Relaxed structures: Ti3Ru on amorphous ZrO2

The learned potential PET-MAD made the oxide and the electrode by melting and quenching. DFT then relaxed the atoms toward forces of 0.1 eV/Å.

A periodic stack of oxide and electrode (O84Ru18Ti55Zr42), relaxed in r2SCAN:
199
Lattice="10.5 0 0 0 10.5 0 0 0 24.9713" pbc="T T T"
Zr 2.621 7.96 0.021
Zr 10.22 0.066 0.202
O 1.044 9.148 0.198
Zr 10.149 5.616 0.368
O 3.66 3.969 0.52
Zr 7.908 2.946 0.589
O 6.487 9.886 0.711
O 3.829 1.106 0.775
O 1.446 6.425 0.794
O 1.103 3.794 1.052
O 4.111 6.458 1.075
O 6.692 7.154 1.331
O 3.702 9.019 1.333
O 1.286 1.239 1.353
O 9.291 1.569 1.498
O 6.375 4.334 1.564
O 9.12 4.314 1.635
O 9.059 9.399 1.565
O 6.793 1.816 1.909
Zr 2.68 5.091 1.917
O 9.502 6.777 1.927
Zr 2.867 0.229 2.383
Zr 7.528 10.491 2.472
Zr 7.737 5.832 2.616
Zr 4.929 7.783 2.566
Zr 0.242 2.629 2.674
Zr 5.872 3.043 3.217
O 4.08 4.217 3.16
Zr 9.892 8.323 3.247
O 1.246 9.224 3.179
O 4.261 1.488 3.403
O 6.293 9.138 3.438
O 3.287 6.757 3.529
O 1.363 4.26 3.61
O 1.581 1.475 3.845
O 5.946 6.316 3.765
O 3.693 9.477 3.777
O 7.58 4.096 3.907
O 8.393 7.119 4.103
O 8.912 9.971 4.096
O 6.742 1.128 4.271
Zr 3.028 2.922 4.529
O 0.622 7.102 4.625
O 9.62 2.296 4.676
Zr 2.268 8.295 4.755
Zr 5.161 10.36 4.947
Zr 4.391 5.595 5.097
O 5.128 3.531 5.169
O 4.87 8.138 5.4
Zr 6.911 7.536 5.475
Zr 1.282 5.285 5.603
Zr 8.211 0.741 5.725
Zr 8.465 3.795 5.757
Zr 0.717 1.092 5.91
O 3.641 1.438 5.973
O 1.497 3.075 6.003
O 1.89 9.833 6.062
O 7.093 9.54 6.248
O 7.551 5.676 6.276
O 2.842 6.708 6.253
O 7.197 2.484 6.598
O 10.021 4.793 6.618
Ti 5.249 2.325 6.74
O 9.809 10.416 6.954
Ti 4.396 7.868 7.251
Ti 3.246 0.083 7.445
Ti 8.939 6.267 7.597
Ti 2.511 2.958 7.673
Ti 6.128 5.63 7.744
Ti 8.584 9.05 7.812
Ti 5.937 10.103 7.896
Ti 2.782 5.858 8.222
Ti 10.447 3.847 8.521
Ru 4.747 3.782 8.583
Ti 9.862 1.034 8.68
Ti 7.215 2.463 8.659
Ti 1.221 8.959 9.053
Ru 0.613 6.535 9.17
Ru 1.918 1.192 9.317
Ti 6.682 7.78 9.534
Ti 4.587 1.447 9.666
Ti 7.926 5.081 9.689
Ti 4.089 9.066 9.688
Ru 4.716 6.25 9.816
Ti 7.45 10.423 10.155
Ti 9.307 7.781 10.29
Ti 2.6 4.145 10.352
Ru 10.072 10.232 10.705
Ti 8.555 2.728 10.797
Ti 5.622 3.902 10.979
Ti 10.431 5.05 11.02
Ti 2.358 6.998 11.044
Ti 0.647 2.26 11.398
Ti 2.358 10.188 11.427
Ru 5.101 8.031 11.847
Ru 6.574 1.806 11.938
Ti 7.194 6.006 12.021
Ti 3.439 2.32 12.21
Ti 7.622 8.529 12.439
Ti 5.109 10.313 12.373
Ru 4.159 5.535 12.457
Ti 0.331 8.591 12.637
Ti 8.688 0.672 12.786
Ru 9.67 6.405 12.878
Ti 1.81 4.744 13.023
Ru 0.579 0.544 13.335
Ti 9.291 3.722 13.346
Ti 3.127 8.316 13.551
Ti 5.87 4.396 13.993
Ti 2.838 0.517 14.177
Ti 5.578 7.336 14.325
Ti 5.246 1.707 14.36
Ru 3.314 3.442 14.521
Ru 7.54 2.486 14.615
Ru 9.3 8.921 14.66
Ti 8.122 6.26 14.777
Ti 1.114 6.829 14.75
Ti 1.025 2.569 14.892
Ti 7.06 9.893 14.978
Ru 3.739 6 15.217
Ru 10.288 4.949 15.477
Ti 9.266 1.143 15.578
Ti 0.795 9.601 15.63
Ru 4.404 10.086 15.642
Ru 5.588 3.503 16.376
Ti 3.042 7.962 16.538
Ti 3.433 2.003 16.632
Ti 8.397 3.912 16.61
Ti 2.202 4.693 16.658
Ru 7.6 7.782 16.759
Ti 6.681 1.373 16.919
Ti 5.59 5.947 16.912
Ti 9.993 7.21 16.879
Ti 5.678 8.866 17.245
Ti 0.687 1.468 17.525
Ti 8.883 9.931 17.777
O 2.543 1.331 18.287
O 7.451 0.798 18.625
O 8.565 3.983 18.599
O 2.189 5.08 18.609
O 0.123 6.839 18.615
O 2.692 8.052 18.562
O 5.277 5.313 18.782
O 0.331 2.768 18.947
Zr 3.337 10.03 18.895
O 5.482 9.485 19.024
Zr 2.417 3.168 19.437
Zr 3.678 6.403 19.435
Zr 8.924 2.053 19.461
Zr 10.198 5.062 19.48
Zr 6.926 4.663 19.709
O 9.277 9.084 19.759
Zr 7.205 8.191 19.911
O 8.239 6.226 19.98
Zr 0.729 8.252 19.988
O 1.644 10.04 20.035
O 4.301 2.424 20.053
Zr 5.816 0.834 20.249
O 7.032 2.654 20.394
O 5.336 7.355 20.638
O 1.027 4.218 20.818
O 3.993 10.26 20.928
O 3.424 4.762 20.978
O 2.569 7.3 21.032
O 7.189 10.045 20.979
O 9.126 3.933 21.244
O 0.044 6.517 21.198
O 9.588 1.27 21.271
O 1.958 1.943 21.264
O 6.891 5.005 21.719
Zr 9.058 9.835 21.872
Zr 2.129 0.027 22.039
Zr 3.884 2.901 22.023
O 8.068 7.912 22.016
O 0.476 9.198 22.017
Zr 1.836 5.635 22.142
O 5.66 1.578 22.192
Zr 8.716 5.996 22.283
Zr 0.15 2.884 22.363
Zr 4.555 7.893 22.424
Zr 7.134 3.127 22.609
O 2.126 3.664 23.181
O 5.117 3.945 23.221
O 3.45 1.35 23.347
O 10.499 5.049 23.316
O 5.834 9.328 23.274
O 3.166 9.169 23.351
O 3.195 6.561 23.466
O 0.822 1.217 23.654
O 8.961 2.62 23.669
O 5.842 6.906 23.747
O 8.74 9.897 23.882
Zr 5.242 0.527 24.232
O 7.434 4.56 24.215
O 8.857 6.865 24.256
O 6.55 1.996 24.376
Zr 7.277 8.307 24.521
Zr 5.399 5.172 24.809
Zr 2.402 2.401 24.893

A periodic stack of oxide and electrode (O84Ru18Ti55Zr42), relaxed in r2SCAN:
199
Lattice="10.5 0 0 0 10.5 0 0 0 25.484" pbc="T T T"
Zr 4.051 0.125 0.283
Zr 8.007 1.9 0.347
Zr 6.642 8.614 0.301
Zr 3.761 3.545 0.628
O 7.601 3.948 0.854
O 7.217 0.057 0.991
O 1.914 2.871 1.029
O 10.392 5.057 1.011
O 9.896 2.539 1.166
O 5.958 6.809 1.222
Zr 9.839 6.945 1.211
O 2.26 0.121 1.378
O 4.93 9.15 1.395
O 4.727 1.741 1.506
O 2.474 7.765 1.519
O 10.437 0.091 2.007
O 8.247 8.396 1.973
O 4.125 4.931 2.055
Zr 4.107 7.205 2.294
Zr 1.123 1.927 2.6
O 7.857 1.893 2.571
Zr 8.893 3.912 2.57
Zr 8.46 10.283 2.653
O 8.711 5.98 2.766
O 0.196 7.828 2.896
Zr 1.729 9.163 2.93
Zr 5.622 1.351 3.332
O 2.847 2.764 3.575
O 0.1 3.345 3.603
O 3.691 8.78 3.627
O 5.717 3.182 3.926
O 6.815 10.266 3.906
O 3.024 6.245 3.998
O 1.55 0.488 4.106
Zr 9.134 7.383 4.147
Zr 3.908 4.456 4.209
O 8.405 4.047 4.616
O 9.315 9.644 4.567
O 4.279 0.748 4.754
O 5.633 5.458 4.96
O 1.575 8.62 5.077
O 10.229 6.172 5.309
Zr 2.654 1.974 5.527
O 1.987 4.299 5.61
O 7.796 7.729 5.629
Zr 3.701 9.408 5.573
Zr 6.74 3.684 5.746
Zr 10.282 3.971 5.695
Zr 1.823 6.59 5.767
Zr 7.526 10.049 5.907
O 6.82 1.599 6.047
O 0.514 1.919 6.016
Zr 0.393 10.186 5.994
O 4.277 3.305 6.181
O 3.849 7.428 6.228
Zr 5.947 6.933 6.296
O 5.663 9.181 6.351
O 2.432 0.155 6.623
O 9.1 0.443 7.014
O 8.834 3.179 7.054
O 7.153 5.311 7.153
Ti 9.071 7.191 7.287
Ti 2.674 4.332 7.578
Ti 10.286 1.927 7.911
Ti 4.855 2.438 7.924
Ti 7.562 1.688 7.998
Ti 3.657 6.942 8.139
Ti 5.656 9.352 8.397
Ti 2.951 0.67 8.526
Ru 0.695 5.52 8.546
Ti 8.632 4.478 8.564
Ti 5.734 5.021 8.664
Ti 9.014 9.715 8.67
Ti 1.141 8.226 8.813
Ru 6.984 7.356 9.059
Ru 1.001 0.315 9.691
Ti 1.312 3.006 9.849
Ru 3.6 8.996 9.932
Ti 9.61 7.223 9.966
Ti 5.671 0.889 10.119
Ti 9.129 1.738 10.323
Ti 6.892 3.23 10.345
Ti 2.397 5.886 10.25
Ti 4.038 3.432 10.469
Ti 4.915 6.988 10.812
Ru 9.794 4.251 10.884
Ti 7.279 8.841 10.855
Ti 7.634 5.773 10.961
Ti 10.259 9.768 11.438
Ti 2.576 0.821 11.82
Ti 2.283 8.347 11.947
Ru 2.147 3.745 11.998
Ti 0.489 6.232 12.016
Ti 4.946 9.509 12.2
Ru 0.149 1.732 12.301
Ti 7.848 0.523 12.42
Ru 5.604 1.626 12.46
Ti 5.944 4.512 12.615
Ru 8.16 3.038 12.718
Ru 9.164 8.07 12.736
Ti 3.257 5.898 13.004
Ti 6.405 7.245 13.266
Ti 8.77 5.827 13.396
Ti 3.835 2.989 13.557
Ti 0.159 4.017 13.731
Ru 1.024 7.033 14.194
Ti 0.545 9.562 14.181
Ti 3.997 0.309 14.476
Ti 1.49 1.86 14.462
Ti 6.566 9.719 14.554
Ti 9.191 1.426 14.672
Ti 6.392 2.011 14.812
Ru 4.815 4.973 14.771
Ti 3.972 8.016 14.754
Ti 7.868 4.157 15.009
Ti 8.796 7.931 15.382
Ti 2.486 4.982 15.635
Ru 6.654 6.609 15.762
Ru 10.211 5.419 15.853
Ru 3.701 2.445 15.984
Ru 2.083 10.454 15.983
Ru 8.124 10.367 16.455
Ti 1.419 7.614 16.602
Ti 0.279 3.217 16.653
Ti 5.674 3.936 16.982
Ru 4.03 6.796 16.971
Ti 10.466 0.229 17.132
Ti 6.389 8.6 17.128
Ti 8.157 2.429 17.238
Ti 5.454 1.005 17.332
Ti 8.253 5.426 17.351
Ti 3.722 9.39 17.358
Ti 2.435 1.783 17.865
O 1.278 3.454 18.521
O 1.058 7.354 18.49
Ti 5.67 6.312 18.652
Zr 0.443 5.412 18.835
O 5.197 4.191 18.902
O 9.105 6.253 18.866
O 0.634 0.516 19.033
O 6.748 8.147 18.987
O 3.352 9.331 19.236
Zr 7.59 10.358 19.216
O 8.304 1.893 19.258
O 5.859 1.13 19.414
Zr 10.264 2.417 19.549
Zr 2.894 7.361 19.489
O 3.15 2.171 19.765
Zr 6.831 3.338 19.855
O 9.164 9.098 20.093
Zr 3.491 4.135 20.184
Zr 4.094 0.427 20.267
O 4.546 6.333 20.285
Zr 8.172 7.263 20.302
O 1.988 5.555 20.411
O 9.941 4.173 20.57
O 7.272 5.283 20.69
Zr 0.393 9.951 20.788
O 1.624 8.337 21.017
O 10.131 1.36 21.391
O 5.048 4.105 21.592
O 6.655 7.73 21.632
O 7.435 0.079 21.651
O 2.25 0.224 21.666
O 4.418 9.245 21.732
O 7.582 2.774 21.826
O 4.647 1.488 22.098
O 2.474 3.548 22.055
O 9.142 6.668 22.079
Zr 5.613 6.126 22.223
Zr 8.853 4.484 22.305
O 3.604 6.709 22.731
Zr 2.685 8.649 22.722
Zr 6.235 9.405 22.7
O 10.21 9.704 22.82
Zr 8.787 1.061 22.901
Zr 2.632 1.743 22.947
Zr 1.965 5.456 22.931
Zr 5.754 2.854 23.156
O 7.03 4.869 23.293
O 0.077 4.891 23.431
O 1.185 7.33 23.404
Zr 9.595 7.916 23.618
O 9.135 2.977 23.954
O 7.836 9.023 23.984
O 6.935 1.547 24.106
O 5.914 7.091 24.104
O 1.08 1.739 24.241
O 2.51 9.969 24.328
O 3.953 1.938 24.527
O 5.319 9.739 24.468
O 2.374 4.501 24.664
O 5.184 4.176 24.766
O 9.311 0.592 24.9
Zr 0.406 3.613 25.097
O 8.469 6.73 25.158
Zr 6.696 5.522 25.296
Zr 0.654 10.435 25.367
O 10.498 8.501 25.46

A periodic stack of oxide and electrode (O84Ru18Ti55Zr42), relaxed in r2SCAN:
199
Lattice="10.5 0 0 0 10.5 0 0 0 25.461" pbc="T T T"
Zr 8.409 9.297 0.013
Zr 1.882 5.478 0.075
O 0.726 0.707 0.232
Zr 3.962 8.343 0.176
Zr 7.962 2.556 0.264
Zr 2.194 2.159 0.471
O 6.148 1.617 0.681
O 5.058 6.653 0.824
O 8.645 0.667 0.914
O 6.563 4.218 0.957
O 6.872 8.961 1.306
O 0.327 5.929 1.399
O 8.085 6.611 1.425
O 2.639 6.981 1.379
O 2.341 4.015 1.483
O 3.76 1.241 1.67
Zr 4.936 3.353 1.656
O 9.598 8.933 1.779
Zr 5.717 0.057 2.053
Zr 10.257 0.46 2.167
O 8.806 2.939 2.158
Zr 9.149 5.035 2.2
O 4.171 9.041 2.307
O 1.357 1.82 2.49
Zr 0.815 7.584 2.562
O 1.351 9.605 2.684
O 5.915 2.257 3.033
O 4.189 4.723 3.042
Zr 4.209 6.758 2.992
Zr 7.89 8.063 2.966
Zr 2.903 0.324 3.342
O 6.249 6.881 3.349
O 7.243 10.036 3.427
Zr 1.933 3.755 3.521
O 9.626 6.979 3.517
O 10.479 4.078 3.636
O 2.142 6.814 3.932
O 9.692 0.97 4.031
O 7.824 4.692 4.016
O 3.245 2.318 4.092
O 4.802 0.229 4.274
Zr 8.702 2.817 4.318
Zr 5.159 2.467 4.883
O 4.507 6.585 5.086
O 1.907 0.106 5.182
Zr 6.64 5.979 5.232
O 7.549 8.098 5.192
O 7.11 1.754 5.311
Zr 6.948 10.199 5.41
O 2.26 4.328 5.49
O 5.699 4.209 5.866
O 9.797 2.712 6.028
Zr 2.718 6.366 6.003
Zr 0.15 0.76 6.066
O 8.821 10.199 6.378
O 4.157 1.838 6.63
O 8.273 5.96 6.593
Zr 3.288 10.219 6.707
Zr 9.033 7.931 6.754
O 5.463 10.003 6.773
O 3.047 8.204 6.886
Ti 2.653 3.197 7.069
O 0.469 7.316 7.103
Ti 10.385 3.267 7.765
Ti 5.268 4.389 7.779
Ti 5.15 1.317 8.326
Ti 8.838 0.077 8.431
Ti 6.052 9.016 8.382
Ru 3.021 5.187 8.504
Ti 7.965 5.638 8.455
Ti 0.674 6.115 8.628
Ti 0.661 8.893 8.666
Ti 1.153 1.036 8.845
Ti 3.425 7.652 8.751
Ru 5.708 6.483 9.014
Ru 8.214 8.147 9.364
Ru 3.616 10.209 9.396
Ru 4.277 2.886 9.827
Ti 6.736 3.255 9.946
Ti 1.727 3.653 9.955
Ru 6.691 10.454 10.145
Ti 9.637 2.463 10.3
Ru 9.666 4.936 10.369
Ti 4.564 5.187 10.865
Ti 5.117 8.294 10.895
Ti 9.946 10.279 10.906
Ti 9.982 7.395 10.953
Ti 1.905 9.075 10.986
Ti 2.097 6.343 11.217
Ru 1.597 1.609 11.326
Ti 7.151 6.194 11.316
Ti 4.122 0.781 11.439
Ti 7.714 1.17 11.993
Ti 7.718 8.717 12.125
Ti 8.232 3.893 12.225
Ru 3.093 3.557 12.345
Ti 0.56 4.391 12.484
Ti 5.496 2.912 12.621
Ru 9.918 1.859 12.989
Ti 3.566 8.499 13.047
Ru 9.807 9.261 13.185
Ti 1.478 0.049 13.287
Ru 5.636 7.184 13.298
Ti 5.732 10.275 13.304
Ti 9.077 6.353 13.419
Ti 3.682 5.509 13.723
Ti 1.251 7.285 13.785
Ru 3.727 0.944 13.852
Ti 6.666 5.07 14.218
Ti 1.764 2.968 14.369
Ru 7.24 2.487 14.464
Ti 7.882 0.001 14.657
Ti 9.379 3.64 14.793
Ru 4.445 3.458 15.051
Ru 7.505 7.946 15.072
Ti 10.416 0.981 15.359
Ru 0.388 5.425 15.547
Ti 9.988 8.685 15.539
Ru 3.388 7.11 15.621
Ti 2.302 9.257 15.655
Ti 5.231 9.031 15.776
Ti 5.491 1.286 15.942
Ti 2.605 1.403 16.155
Ti 8.488 6.079 16.217
Ti 2.709 4.843 16.49
Ti 5.592 6.353 16.584
Ti 6.59 3.7 16.816
Ti 8.377 1.383 16.91
Ti 0.938 7.18 17.083
Ti 0.543 2.937 17.163
Ti 7.755 9.066 17.259
Ti 0.886 10.318 17.615
Ti 4.004 2.875 17.801
Ti 3.847 10.274 17.921
O 7.885 2.958 18.305
Ti 3.351 7.606 18.256
O 7.985 0.199 18.507
O 5.159 6.717 18.523
O 3.054 4.653 18.576
Zr 6.281 1.503 18.834
O 1.461 7.081 19.041
O 0.325 3.15 19.207
O 7.765 8.183 19.239
Zr 5.182 4.795 19.274
Zr 5.628 8.505 19.547
Zr 1.256 5.044 19.594
O 0.461 10.29 19.557
O 4.749 2.738 19.696
O 5.018 10.468 19.679
O 9.643 5.38 19.846
Zr 8.789 3.485 20.013
Zr 8.987 9.833 20.047
O 7.059 4.898 20.385
O 3.695 7.832 20.39
Zr 1.741 8.799 20.38
O 9.23 1.507 20.615
Zr 8.215 6.65 20.684
Zr 0.904 1.538 20.839
O 2.588 2.649 20.99
O 9.948 8.12 20.951
O 2.538 0.091 21.09
O 6.637 2.006 21.133
Zr 4.23 1.315 21.152
O 2.025 5.486 21.409
O 6.368 7.594 21.43
O 4.589 5.087 21.474
O 7.723 9.941 21.584
O 0.524 3.357 22.089
O 8.381 3.552 22.102
Zr 3.722 6.79 22.211
Zr 6.185 3.893 22.272
O 1.851 8.019 22.326
O 0.186 0.408 22.399
Zr 8.143 1.359 22.543
O 9.016 6.108 22.462
O 5.104 0.136 22.658
O 4.392 2.77 22.713
Zr 2.53 3.877 22.674
Zr 10.485 7.446 22.932
Zr 6.353 8.992 22.996
Zr 9.767 4.188 23.552
O 4.646 7.924 23.623
O 6.475 5.213 23.653
O 6.716 2.442 23.79
O 3.117 5.589 23.859
Zr 1.28 10.265 24.023
O 7.514 10.449 24.028
O 9.261 2.248 24.135
O 0.453 5.908 24.108
O 2.804 1.085 24.175
O 10.043 8.885 24.207
Zr 4.981 1.368 24.391
O 7.382 7.832 24.359
O 1.407 3.59 24.531
O 2.196 8.726 24.893
O 4.065 3.031 25.299
O 8.873 4.49 25.422
Zr 6.76 6.066 25.414
O 4.97 10.038 25.381

A periodic stack of oxide and electrode (O84Ru18Ti55Zr42), relaxed in r2SCAN:
199
Lattice="10.5 0 0 0 10.5 0 0 0 25.4072" pbc="T T T"
O 8.261 2.897 0.05
Zr 6.875 5.683 0.405
O 1.206 2.588 0.522
O 4.861 8.791 0.549
Zr 8.829 8.983 0.467
Zr 3.574 7.216 0.59
Zr 6.369 2.381 0.728
O 0.83 5.231 1.088
O 7.352 7.703 1.231
O 0.258 0.036 1.319
O 5.646 0.532 1.403
O 2.029 8.311 1.387
O 5.215 6.246 1.459
O 3.287 3.725 1.599
O 8.595 5.332 1.594
O 9.951 7.786 1.693
O 6.276 4.083 2.032
O 8.071 9.918 2.052
Zr 5.964 9.215 2.248
O 7.613 1.961 2.421
Zr 1.069 6.634 2.399
Zr 1.698 2.772 2.556
O 10.001 2.991 2.553
Zr 1.996 9.91 2.642
Zr 9.353 0.957 2.731
O 3.126 6.518 2.68
O 3.111 1.144 2.811
Zr 4.42 4.807 2.821
Zr 8.129 3.862 3.016
Zr 8.481 7.176 3.102
O 4.085 9.338 3.414
O 0.844 1.011 3.665
O 1.831 4.382 3.695
O 6.643 8.002 3.713
O 10.397 6.349 3.977
O 4.393 3.048 4.119
O 1.569 8.547 4.069
O 7.888 5.606 4.169
Zr 4.396 0.977 4.512
O 6.234 0.155 4.612
O 9.059 1.009 4.693
O 4.511 5.689 4.697
O 8.966 8.444 4.72
O 7.431 3.324 4.843
Zr 3.523 7.557 4.75
Zr 0.866 4.764 5.48
Zr 7.09 8.749 5.608
O 1.946 6.558 5.722
Zr 0.244 7.929 5.697
Zr 0.364 1.493 5.781
Zr 7.465 1.575 5.871
O 5.11 8.264 5.864
O 9.857 3.421 5.952
Zr 4.253 4.017 5.996
O 3.392 0.305 6.193
O 2.181 3.142 6.167
Zr 8.052 4.89 6.192
O 0.349 10.016 6.243
O 5.384 2.217 6.397
O 9.92 6.032 6.44
O 7.423 6.991 6.712
O 6.011 4.747 6.809
O 7.678 10.186 6.918
Ti 5.412 6.651 7.187
Ti 4.284 9.197 7.457
Ti 2.6 6.779 7.644
Ti 1.792 9.812 7.621
Ti 4.036 1.532 7.768
Ti 9.444 2.746 7.945
Ti 9.4 10.352 7.876
Ti 6.543 3.252 8.118
Ti 1.95 3.599 8.166
Ti 0.041 5.779 8.264
Ti 8.055 7.254 8.581
Ti 6.58 10.432 8.728
Ru 0.323 8.292 8.951
Ti 4.21 4.914 9.386
Ti 0.714 0.831 9.745
Ti 5.263 7.994 9.68
Ti 8.486 4.522 9.754
Ti 3.986 0.071 9.904
Ru 6.501 5.906 9.906
Ti 5.443 2.357 10.143
Ru 0.321 3.577 10.104
Ti 8.425 1.593 10.209
Ru 2.09 5.831 10.164
Ti 2.45 8.412 10.243
Ti 8.64 9.254 10.475
Ti 2.703 2.563 10.725
Ti 10.351 6.753 10.868
Ru 6.571 10.371 11.148
Ru 0.513 9.292 11.71
Ti 6.29 4.48 11.994
Ti 4.042 6.437 11.985
Ru 8.597 5.637 12.055
Ti 6.84 7.461 12.066
Ru 4.518 8.903 12.147
Ru 0.808 1.655 12.288
Ti 9.506 3.296 12.354
Ru 3.905 4.014 12.351
Ti 1.429 4.655 12.367
Ti 2.569 10.476 12.359
Ti 4.921 1.547 12.478
Ru 7.353 2.183 12.54
Ti 9.215 0.285 12.884
Ti 1.741 7.666 12.994
Ti 9.463 7.851 13.551
Ti 6.633 9.781 13.719
Ti 2.213 2.518 14.281
Ti 8.091 4.831 14.306
Ru 0.25 5.374 14.297
Ti 5.656 6.185 14.334
Ti 5.102 3.481 14.593
Ti 4 8.37 14.646
Ti 2.854 5.54 14.674
Ti 1.176 10.087 14.688
Ti 7.363 1.823 14.936
Ti 4.306 0.717 14.999
Ti 9.994 2.028 14.979
Ru 7.5 7.739 15.044
Ru 1.519 7.67 15.55
Ti 8.942 9.944 15.633
Ti 9.624 6.551 16.088
Ru 6.244 10.144 16.082
Ru 9.266 3.985 16.435
Ru 4.436 4.918 16.471
Ti 1.231 1.368 16.826
Ti 1.216 4.286 16.909
Ti 6.017 7.749 16.934
Ru 5.896 2.206 16.967
Ti 6.961 4.563 17.028
Ti 3.561 2.626 17.17
Ti 3.277 6.909 17.245
Ti 3.737 9.791 17.23
Ti 8.149 1.619 17.573
Ti 1.129 9.127 17.592
O 0.641 0.356 18.553
O 6.746 7.79 18.648
O 8.221 0.019 18.805
O 1.004 4.61 18.792
O 7.212 4.802 19.009
O 1.306 7.896 19.027
Zr 9.392 4.346 19.111
O 4.306 10.172 19.098
O 3.736 2.583 19.289
O 3.656 6.433 19.29
O 8.53 2.482 19.44
Zr 2.491 0.922 19.52
Zr 6.078 2.887 19.62
Zr 2.964 4.512 19.563
Zr 6.367 9.849 19.644
Zr 5.805 6.316 19.75
Zr 3.231 8.454 19.851
Zr 9.673 0.81 20.058
O 9.359 6.151 20.151
O 6.156 1.15 20.496
O 5.01 4.48 20.522
O 0.937 1.936 20.613
O 5.193 8.222 20.635
Zr 0.172 7.543 20.655
O 9.967 9.383 20.737
O 2.61 10.046 21.065
O 1.921 4.808 21.31
O 9.696 4.002 21.498
O 7.319 9.196 21.515
O 6.887 6.266 21.593
O 1.99 7.589 21.665
O 8.855 0.943 21.976
Zr 0.932 3.207 22.249
Zr 8.692 5.556 22.243
O 7.22 3.7 22.411
O 4.415 6.515 22.369
O 9.69 7.365 22.498
Zr 6.037 8.043 22.67
Zr 9.027 9.459 22.698
Zr 5.529 4.815 22.931
O 3.713 4.002 23.029
Zr 2.588 5.958 23.02
Zr 2.491 9.299 22.994
O 4.649 9.47 23.218
O 0.605 9.902 23.22
Zr 8.05 2.145 23.437
O 2.011 2.007 23.493
O 10.075 2.541 23.823
O 1.103 4.622 23.875
O 6.176 6.508 24.102
O 7.75 8.591 24.06
O 2.551 7.682 24.189
O 6.521 1.169 24.312
O 8.781 5.332 24.286
O 9.18 0.118 24.592
Zr 0.692 0.864 24.729
O 5.979 4.085 24.838
O 2.651 10.407 24.836
Zr 4.697 0.136 24.937
Zr 2.938 3.449 24.912
O 3.378 5.489 24.969
O 4.338 2.084 25.283
Zr 10.028 4.181 25.383
